Relaxed structures from a DFT study of the bcc Mo(110) / Ti-terminated Mn5Si3-type Ti5Si3(10-10) junction

They can include metastable forms and reference structures, such as a clean host or a free molecule. Learned potentials proposed many of the starting structures, and made any amorphous part.

The stack (Mo55Si20Ti36), relaxed in r2SCAN under constraints:
111
Lattice="5.1683 0 0 0 14.8333 0 0 0 34" pbc="T T F"
Mo 1.41 0.674 6.5
Mo 4.229 2.023 6.5
Mo 1.879 3.371 6.5
Mo 4.698 4.72 6.5
Mo 2.349 6.068 6.5
Mo 0 7.417 6.5
Mo 2.819 8.765 6.5
Mo 0.47 10.114 6.5
Mo 3.289 11.462 6.5
Mo 0.94 12.811 6.5
Mo 3.759 14.159 6.5
Mo 0 0 8.734
Mo 2.819 1.348 8.734
Mo 0.47 2.697 8.734
Mo 3.289 4.045 8.734
Mo 0.94 5.394 8.734
Mo 3.759 6.742 8.734
Mo 1.41 8.091 8.734
Mo 4.229 9.439 8.734
Mo 1.879 10.788 8.734
Mo 4.698 12.136 8.734
Mo 2.349 13.485 8.734
Mo 2.348 6.058 10.942
Mo 0.003 7.425 10.942
Mo 1.419 0.664 10.995
Mo 4.24 2.007 10.981
Mo 1.889 3.35 10.958
Mo 4.705 4.702 10.953
Mo 2.814 8.783 10.954
Mo 0.46 10.135 10.959
Mo 3.279 11.477 10.981
Mo 0.93 12.82 10.997
Mo 3.759 14.159 10.984
Mo 0.938 5.344 13.133
Mo 3.76 6.743 13.118
Mo 1.412 8.138 13.131
Mo 2.835 1.341 13.222
Mo 0.508 2.707 13.227
Mo 3.336 4.02 13.19
Mo 4.183 9.463 13.187
Mo 1.842 10.776 13.23
Mo 4.681 12.145 13.227
Mo 0.015 0 13.258
Mo 2.334 13.48 13.257
Mo 2.402 6.104 15.155
Mo 5.106 7.378 15.156
Mo 2.087 3.466 15.414
Mo 0.281 10.016 15.412
Mo 3.082 11.337 15.448
Mo 3.763 14.167 15.385
Mo 1.55 0.742 15.539
Mo 4.437 2.148 15.459
Mo 0.8 12.735 15.563
Mo 4.837 4.764 15.691
Mo 2.694 8.71 15.691
Ti 2.43 5.76 17.537
Ti 0.004 7.736 17.535
Ti 2.549 13.2 17.545
Ti 5.046 0.278 17.551
Ti 1.083 2.992 17.812
Ti 1.326 10.491 17.812
Ti 3.692 3.043 17.9
Ti 3.89 10.462 17.883
Si 2.446 0.78 18.16
Si 5.155 12.706 18.203
Si 5.028 5.276 18.275
Si 2.57 8.22 18.277
Si 5.071 1.616 19.75
Si 2.428 4.439 19.731
Si 5.137 9.053 19.729
Si 2.506 11.877 19.748
Ti 3.792 14.163 20.035
Ti 1.206 6.75 20.055
Ti 3.791 6.743 20.079
Ti 1.21 14.166 20.08
Ti 2.48 2.068 20.58
Ti 5.03 3.977 20.615
Ti 2.542 9.518 20.616
Ti 5.102 11.419 20.594
Si 2.513 0.127 22.219
Ti 5.085 1.191 22.246
Ti 2.49 4.884 22.234
Si 5.084 5.949 22.222
Si 2.497 7.545 22.222
Ti 5.09 8.61 22.234
Ti 2.5 12.305 22.245
Si 5.072 13.369 22.219
Ti 2.499 2.106 23.849
Ti 5.083 3.974 23.849
Ti 2.499 9.523 23.849
Ti 5.083 11.39 23.849
Ti 1.207 6.748 24.375
Ti 3.791 6.748 24.375
Ti 1.207 14.165 24.375
Ti 3.791 14.165 24.375
Si 5.083 1.589 24.751
Si 2.499 4.491 24.751
Si 5.083 9.005 24.751
Si 2.499 11.908 24.751
Si 2.499 0.783 26.149
Si 5.083 5.297 26.149
Si 2.499 8.199 26.149
Si 5.083 12.714 26.149
Ti 1.207 3.04 26.525
Ti 3.791 3.04 26.525
Ti 1.207 10.457 26.525
Ti 3.791 10.457 26.525
Ti 5.083 0.265 27.052
Ti 2.499 5.814 27.052
Ti 5.083 7.682 27.052
Ti 2.499 13.231 27.052

The stack (Mo54Si20Ti36), relaxed in r2SCAN under constraints:
110
Lattice="5.1683 0 0 0 14.8333 0 0 0 34" pbc="T T F"
Mo 1.41 0.674 6.5
Mo 4.229 2.023 6.5
Mo 1.879 3.371 6.5
Mo 4.698 4.72 6.5
Mo 2.349 6.068 6.5
Mo 0 7.417 6.5
Mo 2.819 8.765 6.5
Mo 0.47 10.114 6.5
Mo 3.289 11.462 6.5
Mo 0.94 12.811 6.5
Mo 3.759 14.159 6.5
Mo 0 0 8.734
Mo 2.819 1.348 8.734
Mo 0.47 2.697 8.734
Mo 3.289 4.045 8.734
Mo 0.94 5.394 8.734
Mo 3.759 6.742 8.734
Mo 1.41 8.091 8.734
Mo 4.229 9.439 8.734
Mo 1.879 10.788 8.734
Mo 4.698 12.136 8.734
Mo 2.349 13.485 8.734
Mo 1.404 0.674 10.965
Mo 4.215 2.007 10.966
Mo 1.865 3.361 10.952
Mo 4.684 4.708 10.966
Mo 2.341 6.072 10.959
Mo 0.003 7.414 10.962
Mo 2.832 8.766 10.977
Mo 0.48 10.115 10.976
Mo 3.304 11.468 10.972
Mo 0.955 12.819 10.972
Mo 3.765 14.162 10.981
Mo 2.776 1.362 13.214
Mo 0.435 2.676 13.203
Mo 3.249 4.022 13.161
Mo 0.931 5.38 13.153
Mo 3.756 6.735 13.2
Mo 1.434 8.091 13.201
Mo 4.256 9.425 13.197
Mo 1.919 10.801 13.202
Mo 4.739 12.147 13.192
Mo 2.336 13.496 13.194
Mo 0.039 0.017 13.255
Mo 3.834 14.265 15.23
Mo 5.144 7.341 15.346
Mo 1.618 3.279 15.361
Mo 4.548 4.635 15.432
Mo 2.224 5.974 15.364
Mo 0.66 10.178 15.378
Mo 3.441 11.526 15.359
Mo 3.983 2.055 15.531
Mo 2.946 8.799 15.518
Mo 1.077 12.81 15.628
Ti 1.222 0.712 16.883
Ti 3.671 13.542 17.444
Ti 3.65 6.321 17.485
Ti 1.129 8.231 17.461
Ti 2.56 3.569 17.691
Ti 2.343 10.926 17.737
Ti 5.105 3.377 17.79
Si 1.032 5.73 17.755
Ti 4.956 10.949 17.776
Si 3.733 1.194 18.01
Si 3.674 8.716 18.121
Si 1.092 13.238 18.123
Si 1.275 2.019 19.481
Si 3.802 4.899 19.612
Si 1.149 9.509 19.645
Si 3.704 12.319 19.643
Ti 2.422 7.181 19.906
Ti 5.016 7.216 19.896
Ti 2.461 14.614 19.899
Ti 5.026 14.664 19.902
Ti 1.2 4.445 20.337
Ti 3.812 2.522 20.418
Ti 3.722 9.97 20.502
Ti 1.122 11.883 20.455
Ti 1.17 1.659 22.049
Si 1.142 6.367 22.048
Si 3.746 0.581 22.063
Ti 3.73 5.314 22.096
Si 3.725 7.977 22.067
Ti 1.138 9.032 22.107
Ti 3.728 12.763 22.106
Si 1.143 13.834 22.066
Ti 3.731 2.545 23.691
Ti 1.147 4.412 23.691
Ti 3.731 9.961 23.691
Ti 1.147 11.829 23.691
Ti 2.439 7.187 24.218
Ti 5.024 7.187 24.218
Ti 2.439 14.603 24.218
Ti 5.024 14.603 24.218
Si 1.147 2.027 24.594
Si 3.731 4.929 24.594
Si 1.147 9.444 24.594
Si 3.731 12.346 24.594
Si 3.731 1.221 25.992
Si 1.147 5.736 25.992
Si 3.731 8.638 25.992
Si 1.147 13.152 25.992
Ti 2.439 3.478 26.368
Ti 5.024 3.478 26.368
Ti 2.439 10.895 26.368
Ti 5.024 10.895 26.368
Ti 1.147 0.704 26.894
Ti 3.731 6.253 26.894
Ti 1.147 8.121 26.894
Ti 3.731 13.67 26.894

The stack (Mo55Si20Ti36), relaxed in r2SCAN under constraints:
111
Lattice="5.1683 0 0 0 14.8333 0 0 0 34" pbc="T T F"
Mo 1.41 0.674 6.5
Mo 4.229 2.023 6.5
Mo 1.879 3.371 6.5
Mo 4.698 4.72 6.5
Mo 2.349 6.068 6.5
Mo 0 7.417 6.5
Mo 2.819 8.765 6.5
Mo 0.47 10.114 6.5
Mo 3.289 11.462 6.5
Mo 0.94 12.811 6.5
Mo 3.759 14.159 6.5
Mo 0 0 8.734
Mo 2.819 1.348 8.734
Mo 0.47 2.697 8.734
Mo 3.289 4.045 8.734
Mo 0.94 5.394 8.734
Mo 3.759 6.742 8.734
Mo 1.41 8.091 8.734
Mo 4.229 9.439 8.734
Mo 1.879 10.788 8.734
Mo 4.698 12.136 8.734
Mo 2.349 13.485 8.734
Mo 4.692 4.722 10.947
Mo 1.418 0.66 10.974
Mo 4.23 2.007 10.976
Mo 1.875 3.36 10.96
Mo 2.343 6.071 10.955
Mo 5.162 7.426 10.952
Mo 2.808 8.776 10.963
Mo 0.465 10.127 10.969
Mo 3.293 11.466 10.971
Mo 0.948 12.814 10.991
Mo 3.764 14.154 10.988
Mo 0.943 5.425 13.146
Mo 2.841 1.342 13.209
Mo 0.445 2.68 13.162
Mo 3.299 4.046 13.168
Mo 3.75 6.767 13.173
Mo 1.398 8.097 13.178
Mo 4.227 9.438 13.183
Mo 1.883 10.798 13.225
Mo 4.717 12.141 13.228
Mo 2.366 13.46 13.229
Mo 0.022 14.83 13.247
Mo 1.912 3.43 15.264
Mo 4.648 4.733 15.284
Mo 1.505 0.7 15.388
Mo 2.22 6.101 15.434
Mo 5.025 7.361 15.402
Mo 0.347 10.033 15.405
Mo 3.243 11.374 15.39
Mo 3.91 14.201 15.432
Mo 2.727 8.699 15.46
Mo 1.03 12.813 15.599
Mo 4.277 2.018 15.704
Si 3.226 4.405 17.289
Ti 1.701 2.425 17.566
Ti 1.703 10.262 17.582
Ti 4.341 12.167 17.553
Ti 0.716 4.982 17.692
Ti 3.282 7.023 17.825
Ti 0.722 7.682 17.849
Si 4.216 9.618 17.775
Ti 0.395 0.029 17.852
Ti 3.027 14.814 17.891
Si 1.702 12.637 18.248
Si 4.348 2.322 18.295
Si 4.63 6.01 19.737
Si 2.008 8.822 19.731
Si 1.829 1.384 19.814
Si 4.451 13.414 19.766
Ti 3.083 3.864 19.904
Ti 0.518 11.058 20.013
Ti 3.111 11.153 20.016
Ti 0.521 3.639 20.171
Ti 1.91 6.447 20.545
Ti 4.525 8.415 20.489
Ti 4.404 0.948 20.605
Ti 1.842 13.87 20.64
Si 4.3 2.925 22.211
Si 1.891 4.512 22.206
Ti 4.437 5.592 22.238
Ti 1.843 9.231 22.231
Si 4.416 10.304 22.191
Si 1.81 11.891 22.204
Ti 4.398 12.958 22.245
Ti 1.771 1.856 22.263
Ti 4.401 0.923 23.838
Ti 1.817 6.471 23.838
Ti 4.401 8.339 23.838
Ti 1.817 13.888 23.838
Ti 0.524 3.697 24.364
Ti 3.109 3.697 24.364
Ti 0.524 11.114 24.364
Ti 3.109 11.114 24.364
Si 1.817 1.44 24.741
Si 4.401 5.954 24.741
Si 1.817 8.856 24.741
Si 4.401 13.371 24.741
Si 4.401 2.246 26.138
Si 1.817 5.148 26.138
Si 4.401 9.663 26.138
Si 1.817 12.565 26.138
Ti 0.524 7.405 26.515
Ti 3.109 7.405 26.515
Ti 0.524 14.822 26.515
Ti 3.109 14.822 26.515
Ti 1.817 2.763 27.041
Ti 4.401 4.631 27.041
Ti 1.817 10.18 27.041
Ti 4.401 12.048 27.041

The stack (Mo56Si20Ti36), relaxed in r2SCAN under constraints:
112
Lattice="5.1683 0 0 0 14.8333 0 0 0 34" pbc="T T F"
Mo 1.41 0.674 6.5
Mo 4.229 2.023 6.5
Mo 1.879 3.371 6.5
Mo 4.698 4.72 6.5
Mo 2.349 6.068 6.5
Mo 0 7.417 6.5
Mo 2.819 8.765 6.5
Mo 0.47 10.114 6.5
Mo 3.289 11.462 6.5
Mo 0.94 12.811 6.5
Mo 3.759 14.159 6.5
Mo 0 0 8.734
Mo 2.819 1.348 8.734
Mo 0.47 2.697 8.734
Mo 3.289 4.045 8.734
Mo 0.94 5.394 8.734
Mo 3.759 6.742 8.734
Mo 1.41 8.091 8.734
Mo 4.229 9.439 8.734
Mo 1.879 10.788 8.734
Mo 4.698 12.136 8.734
Mo 2.349 13.485 8.734
Mo 2.804 8.745 10.947
Mo 0.468 10.114 10.936
Mo 3.302 11.483 10.947
Mo 1.421 0.669 10.977
Mo 4.235 2.01 10.972
Mo 1.874 3.383 10.97
Mo 4.688 4.723 10.973
Mo 2.335 6.074 10.981
Mo 5.164 7.397 10.967
Mo 0.944 12.832 10.968
Mo 3.773 14.153 10.983
Mo 4.235 9.383 13.047
Mo 1.865 10.843 13.046
Mo 2.845 1.32 13.182
Mo 0.472 2.695 13.162
Mo 3.271 4.071 13.181
Mo 0.832 5.415 13.24
Mo 3.663 6.699 13.226
Mo 2.441 13.527 13.234
Mo 0.105 14.816 13.241
Mo 1.391 8.095 13.288
Mo 4.712 12.134 13.287
Mo 1.843 3.312 15.25
Mo 4.327 2.101 15.269
Mo 0.455 10.114 15.264
Mo 3.04 10.118 15.291
Mo 2.01 5.837 15.518
Mo 4.603 7.34 15.516
Mo 1.454 12.895 15.512
Mo 4.062 14.403 15.516
Mo 1.608 0.719 15.858
Mo 4.499 4.697 15.873
Mo 1.836 8.23 16.436
Mo 4.23 12.003 16.436
Ti 4.244 1.709 17.699
Ti 1.779 3.678 17.691
Ti 4.345 9.238 17.73
Ti 1.717 10.992 17.73
Ti 0.489 6.448 18.077
Ti 3.093 6.424 18.059
Ti 0.398 13.776 18.072
Ti 2.965 13.803 18.061
Si 1.67 1.229 18.471
Si 4.366 4.162 18.472
Si 1.766 8.638 18.818
Si 4.288 11.589 18.818
Si 4.309 0.398 19.947
Si 1.753 4.994 19.945
Si 4.334 7.845 19.981
Si 1.725 12.382 19.981
Ti 0.441 2.699 20.3
Ti 3.025 2.693 20.273
Ti 0.444 10.114 20.448
Ti 3.028 10.113 20.471
Ti 4.336 5.445 20.836
Ti 1.722 14.781 20.837
Ti 1.747 7.289 21
Ti 4.31 12.937 21
Ti 4.319 0.84 22.488
Si 1.741 1.904 22.474
Si 4.311 3.489 22.474
Ti 1.734 4.553 22.487
Ti 4.318 8.245 22.522
Si 1.729 9.306 22.546
Si 4.326 10.921 22.546
Ti 1.737 11.981 22.522
Ti 4.319 5.471 24.129
Ti 1.735 7.339 24.129
Ti 4.319 12.888 24.129
Ti 1.735 14.755 24.129
Ti 0.443 2.697 24.655
Ti 3.027 2.697 24.655
Ti 0.443 10.113 24.655
Ti 3.027 10.113 24.655
Si 4.319 0.439 25.031
Si 1.735 4.954 25.031
Si 4.319 7.856 25.031
Si 1.735 12.37 25.031
Si 1.735 1.245 26.429
Si 4.319 4.148 26.429
Si 1.735 8.662 26.429
Si 4.319 11.564 26.429
Ti 0.443 6.405 26.805
Ti 3.027 6.405 26.805
Ti 0.443 13.822 26.805
Ti 3.027 13.822 26.805
Ti 4.319 1.763 27.332
Ti 1.735 3.63 27.332
Ti 4.319 9.179 27.332
Ti 1.735 11.047 27.332

The stack (Mo53Si20Ti36), relaxed in r2SCAN under constraints:
109
Lattice="5.1683 0 0 0 14.8333 0 0 0 34" pbc="T T F"
Mo 1.41 0.674 6.5
Mo 4.229 2.023 6.5
Mo 1.879 3.371 6.5
Mo 4.698 4.72 6.5
Mo 2.349 6.068 6.5
Mo 0 7.417 6.5
Mo 2.819 8.765 6.5
Mo 0.47 10.114 6.5
Mo 3.289 11.462 6.5
Mo 0.94 12.811 6.5
Mo 3.759 14.159 6.5
Mo 0 0 8.734
Mo 2.819 1.348 8.734
Mo 0.47 2.697 8.734
Mo 3.289 4.045 8.734
Mo 0.94 5.394 8.734
Mo 3.759 6.742 8.734
Mo 1.41 8.091 8.734
Mo 4.229 9.439 8.734
Mo 1.879 10.788 8.734
Mo 4.698 12.136 8.734
Mo 2.349 13.485 8.734
Mo 2.342 6.061 10.945
Mo 0 7.417 10.935
Mo 2.827 8.772 10.946
Mo 1.401 0.664 11.006
Mo 4.214 1.987 10.983
Mo 1.869 3.338 10.967
Mo 4.691 4.695 10.959
Mo 0.478 10.139 10.959
Mo 3.3 11.496 10.967
Mo 0.954 12.846 10.983
Mo 3.767 14.17 11.006
Mo 3.261 4.01 13.133
Mo 0.927 5.39 13.127
Mo 3.756 6.739 13.146
Mo 1.414 8.095 13.146
Mo 4.242 9.443 13.127
Mo 1.908 10.824 13.133
Mo 0.443 2.647 13.214
Mo 4.725 12.187 13.213
Mo 2.798 1.306 13.286
Mo 2.37 13.529 13.286
Mo 0 0 13.36
Mo 1.691 3.329 15.313
Mo 2.26 6.024 15.315
Mo 0 7.416 15.321
Mo 2.91 8.81 15.318
Mo 0.603 10.142 15.348
Mo 3.477 11.505 15.312
Mo 4.569 4.693 15.35
Mo 4.03 2.059 15.525
Mo 1.136 12.775 15.525
Ti 1.31 0.915 16.666
Ti 3.855 13.916 16.667
Ti 3.757 6.474 17.389
Ti 1.403 8.357 17.388
Ti 2.672 3.74 17.599
Ti 2.491 11.092 17.598
Ti 0.044 3.532 17.674
Si 1.156 5.886 17.722
Si 4.002 8.943 17.733
Ti 5.118 11.297 17.672
Si 3.83 1.344 17.908
Si 1.332 13.487 17.908
Si 1.39 2.22 19.368
Si 3.774 12.611 19.367
Si 3.934 5.09 19.501
Si 1.228 9.74 19.5
Ti 5.166 -0.001 19.702
Ti 2.581 7.415 19.753
Ti 5.165 7.415 19.753
Ti 2.582 14.832 19.757
Ti 1.332 4.631 20.243
Ti 3.831 10.201 20.246
Ti 3.941 2.706 20.262
Ti 1.223 12.124 20.261
Si 3.906 0.78 21.902
Ti 1.313 1.867 21.908
Si 1.292 6.597 21.897
Si 3.871 8.233 21.897
Ti 3.851 12.963 21.908
Si 1.258 14.05 21.902
Ti 3.875 5.563 21.954
Ti 1.288 9.267 21.953
Ti 3.874 2.773 23.531
Ti 1.29 4.64 23.531
Ti 3.874 10.189 23.531
Ti 1.29 12.057 23.531
Ti 2.582 7.415 24.058
Ti 5.166 7.415 24.058
Ti 2.582 14.832 24.058
Ti 5.166 14.832 24.058
Si 1.29 2.256 24.434
Si 3.874 5.158 24.434
Si 1.29 9.672 24.434
Si 3.874 12.574 24.434
Si 3.874 1.449 25.832
Si 1.29 5.964 25.832
Si 3.874 8.866 25.832
Si 1.29 13.381 25.832
Ti 2.582 3.707 26.208
Ti 5.166 3.707 26.208
Ti 2.582 11.123 26.208
Ti 5.166 11.123 26.208
Ti 1.29 0.932 26.735
Ti 3.874 6.481 26.735
Ti 1.29 8.349 26.735
Ti 3.874 13.898 26.735

The stack (Mo55Si20Ti36, net moment 9.7 μB), relaxed in r2SCAN under constraints:
111
Lattice="5.1683 0 0 0 14.8333 0 0 0 34" pbc="T T F"
Mo 1.41 0.674 6.5
Mo 4.229 2.023 6.5
Mo 1.879 3.371 6.5
Mo 4.698 4.72 6.5
Mo 2.349 6.068 6.5
Mo 0 7.417 6.5
Mo 2.819 8.765 6.5
Mo 0.47 10.114 6.5
Mo 3.289 11.462 6.5
Mo 0.94 12.811 6.5
Mo 3.759 14.159 6.5
Mo 0 0 8.734
Mo 2.819 1.348 8.734
Mo 0.47 2.697 8.734
Mo 3.289 4.045 8.734
Mo 0.94 5.394 8.734
Mo 3.759 6.742 8.734
Mo 1.41 8.091 8.734
Mo 4.229 9.439 8.734
Mo 1.879 10.788 8.734
Mo 4.698 12.136 8.734
Mo 2.349 13.485 8.734
Mo 2.349 6.059 10.943
Mo 0.004 7.426 10.943
Mo 1.42 0.665 10.996
Mo 4.242 2.008 10.981
Mo 1.891 3.35 10.959
Mo 4.706 4.703 10.954
Mo 2.815 8.783 10.955
Mo 0.461 10.136 10.96
Mo 3.279 11.478 10.981
Mo 0.931 12.82 10.997
Mo 3.76 14.159 10.984
Mo 0.941 5.346 13.134
Mo 3.762 6.744 13.119
Mo 1.414 8.139 13.132
Mo 2.838 1.342 13.224
Mo 0.511 2.708 13.229
Mo 3.339 4.022 13.191
Mo 4.185 9.463 13.189
Mo 1.843 10.777 13.231
Mo 4.684 12.145 13.228
Mo 0.019 0.002 13.259
Mo 2.336 13.482 13.259
Mo 2.407 6.105 15.156
Mo 5.112 7.379 15.159
Mo 2.089 3.468 15.415
Mo 0.282 10.017 15.414
Mo 3.766 14.166 15.384
Mo 1.556 0.746 15.548
Mo 4.445 2.15 15.458
Mo 3.083 11.338 15.45
Mo 0.802 12.737 15.565
Mo 4.84 4.768 15.691
Mo 2.696 8.711 15.693
Ti 2.422 5.761 17.538
Ti 5.166 7.738 17.538
Ti 2.549 13.205 17.547
Ti 5.034 0.28 17.551
Ti 1.079 2.996 17.812
Ti 1.325 10.494 17.812
Ti 3.687 3.038 17.896
Ti 3.888 10.465 17.885
Si 2.432 0.782 18.179
Si 5.154 12.709 18.207
Si 5.02 5.277 18.275
Si 2.566 8.221 18.277
Si 5.071 1.617 19.748
Si 2.429 4.439 19.73
Si 5.137 9.056 19.729
Si 2.503 11.878 19.747
Ti 3.79 14.164 20.036
Ti 1.204 6.75 20.055
Ti 3.788 6.745 20.08
Ti 1.207 14.167 20.085
Ti 2.478 2.07 20.586
Ti 5.029 3.979 20.614
Ti 2.541 9.517 20.615
Ti 5.099 11.421 20.596
Si 2.512 0.128 22.223
Ti 5.083 1.194 22.243
Ti 2.489 4.882 22.231
Si 5.083 5.949 22.224
Si 2.496 7.547 22.224
Ti 5.089 8.613 22.231
Ti 2.498 12.303 22.242
Si 5.07 13.369 22.223
Ti 2.499 2.106 23.849
Ti 5.083 3.974 23.849
Ti 2.499 9.523 23.849
Ti 5.083 11.39 23.849
Ti 1.207 6.748 24.375
Ti 3.791 6.748 24.375
Ti 1.207 14.165 24.375
Ti 3.791 14.165 24.375
Si 5.083 1.589 24.751
Si 2.499 4.491 24.751
Si 5.083 9.005 24.751
Si 2.499 11.908 24.751
Si 2.499 0.783 26.149
Si 5.083 5.297 26.149
Si 2.499 8.199 26.149
Si 5.083 12.714 26.149
Ti 1.207 3.04 26.525
Ti 3.791 3.04 26.525
Ti 1.207 10.457 26.525
Ti 3.791 10.457 26.525
Ti 5.083 0.265 27.052
Ti 2.499 5.814 27.052
Ti 5.083 7.682 27.052
Ti 2.499 13.231 27.052

One of the parted halves (Mo55), relaxed in r2SCAN with the first 22 atoms held:
55
Lattice="5.1683 0 0 0 14.8333 0 0 0 34" pbc="T T F"
Mo 1.41 0.674 6.5
Mo 4.229 2.023 6.5
Mo 1.879 3.371 6.5
Mo 4.698 4.72 6.5
Mo 2.349 6.068 6.5
Mo 0 7.417 6.5
Mo 2.819 8.765 6.5
Mo 0.47 10.114 6.5
Mo 3.289 11.462 6.5
Mo 0.94 12.811 6.5
Mo 3.759 14.159 6.5
Mo 0 0 8.734
Mo 2.819 1.348 8.734
Mo 0.47 2.697 8.734
Mo 3.289 4.045 8.734
Mo 0.94 5.394 8.734
Mo 3.759 6.742 8.734
Mo 1.41 8.091 8.734
Mo 4.229 9.439 8.734
Mo 1.879 10.788 8.734
Mo 4.698 12.136 8.734
Mo 2.349 13.485 8.734
Mo 1.409 0.674 10.968
Mo 4.228 2.023 10.968
Mo 1.879 3.371 10.968
Mo 4.698 4.72 10.969
Mo 2.349 6.068 10.968
Mo 0 7.417 10.968
Mo 2.819 8.765 10.969
Mo 0.47 10.114 10.968
Mo 3.289 11.462 10.969
Mo 0.94 12.811 10.968
Mo 3.759 14.159 10.968
Mo 0 0 13.214
Mo 2.819 1.349 13.214
Mo 0.47 2.697 13.214
Mo 3.289 4.045 13.214
Mo 0.94 5.394 13.214
Mo 3.759 6.742 13.214
Mo 1.41 8.091 13.213
Mo 4.229 9.44 13.214
Mo 1.88 10.788 13.213
Mo 4.698 12.137 13.214
Mo 2.349 13.485 13.214
Mo 1.409 0.674 15.342
Mo 4.229 2.023 15.341
Mo 1.879 3.371 15.341
Mo 4.698 4.72 15.341
Mo 2.349 6.069 15.341
Mo 0 7.416 15.341
Mo 2.819 8.765 15.341
Mo 0.47 10.113 15.341
Mo 3.288 11.462 15.341
Mo 0.94 12.811 15.342
Mo 3.758 14.159 15.342

One of the parted halves (Si20Ti36), relaxed in r2SCAN with the first 24 atoms held:
56
Lattice="5.1683 0 0 0 14.8333 0 0 0 34" pbc="T T F"
Ti 2.499 2.106 23.849
Ti 5.083 3.974 23.849
Ti 2.499 9.523 23.849
Ti 5.083 11.39 23.849
Ti 1.207 6.748 24.375
Ti 3.791 6.748 24.375
Ti 1.207 14.165 24.375
Ti 3.791 14.165 24.375
Si 5.083 1.589 24.751
Si 2.499 4.491 24.751
Si 5.083 9.005 24.751
Si 2.499 11.908 24.751
Si 2.499 0.783 26.149
Si 5.083 5.297 26.149
Si 2.499 8.199 26.149
Si 5.083 12.714 26.149
Ti 1.207 3.04 26.525
Ti 3.791 3.04 26.525
Ti 1.207 10.457 26.525
Ti 3.791 10.457 26.525
Ti 5.083 0.265 27.052
Ti 2.499 5.814 27.052
Ti 5.083 7.682 27.052
Ti 2.499 13.231 27.052
Ti 5.084 0.386 17.631
Ti 2.497 5.692 17.631
Ti 5.084 7.802 17.632
Ti 2.497 13.109 17.631
Si 2.5 0.778 17.957
Si 5.081 5.3 17.958
Si 2.5 8.195 17.955
Si 5.082 12.717 17.955
Ti 1.207 3.039 18.058
Ti 3.791 3.039 18.054
Ti 1.206 10.456 18.058
Ti 3.79 10.456 18.055
Si 5.082 1.631 19.824
Si 2.5 4.448 19.824
Si 5.082 9.048 19.824
Si 2.499 11.864 19.824
Ti 1.206 6.748 20.005
Ti 3.791 6.748 20.006
Ti 1.207 14.164 20.005
Ti 3.791 14.164 20.006
Ti 2.498 2.048 20.563
Ti 5.083 4.03 20.564
Ti 2.498 9.465 20.563
Ti 5.083 11.447 20.563
Si 2.499 0.124 22.21
Si 5.083 5.955 22.21
Si 2.498 7.54 22.21
Si 5.083 13.372 22.21
Ti 5.083 1.17 22.271
Ti 2.499 4.91 22.271
Ti 5.083 8.586 22.271
Ti 2.499 12.326 22.271

One of the parted halves (Si20Ti36, net moment 22.4 μB), relaxed in r2SCAN with the first 24 atoms held:
56
Lattice="5.1683 0 0 0 14.8333 0 0 0 34" pbc="T T F"
Ti 2.499 2.106 23.849
Ti 5.083 3.974 23.849
Ti 2.499 9.523 23.849
Ti 5.083 11.39 23.849
Ti 1.207 6.748 24.375
Ti 3.791 6.748 24.375
Ti 1.207 14.165 24.375
Ti 3.791 14.165 24.375
Si 5.083 1.589 24.751
Si 2.499 4.491 24.751
Si 5.083 9.005 24.751
Si 2.499 11.908 24.751
Si 2.499 0.783 26.149
Si 5.083 5.297 26.149
Si 2.499 8.199 26.149
Si 5.083 12.714 26.149
Ti 1.207 3.04 26.525
Ti 3.791 3.04 26.525
Ti 1.207 10.457 26.525
Ti 3.791 10.457 26.525
Ti 5.083 0.265 27.052
Ti 2.499 5.814 27.052
Ti 5.083 7.682 27.052
Ti 2.499 13.231 27.052
Ti 5.086 0.337 17.556
Ti 2.497 5.74 17.555
Ti 5.086 7.753 17.555
Ti 2.494 13.156 17.555
Ti 1.206 3.037 18.023
Ti 3.79 3.04 18.008
Ti 1.206 10.454 18.025
Ti 3.789 10.455 18.007
Si 2.502 0.789 18.147
Si 5.082 5.287 18.147
Si 2.502 8.206 18.145
Si 5.079 12.703 18.147
Si 5.078 1.61 19.776
Si 2.501 4.468 19.775
Si 5.077 9.026 19.775
Si 2.502 11.885 19.776
Ti 1.206 6.748 20.024
Ti 3.79 6.746 20.027
Ti 1.206 14.164 20.025
Ti 3.79 14.164 20.028
Ti 2.496 2.088 20.615
Ti 5.084 3.99 20.616
Ti 2.495 9.505 20.615
Ti 5.085 11.407 20.616
Si 2.497 0.126 22.217
Si 5.084 5.953 22.217
Si 2.497 7.542 22.217
Si 5.084 13.37 22.217
Ti 5.082 1.18 22.252
Ti 2.5 4.899 22.252
Ti 5.081 8.596 22.252
Ti 2.499 12.316 22.252
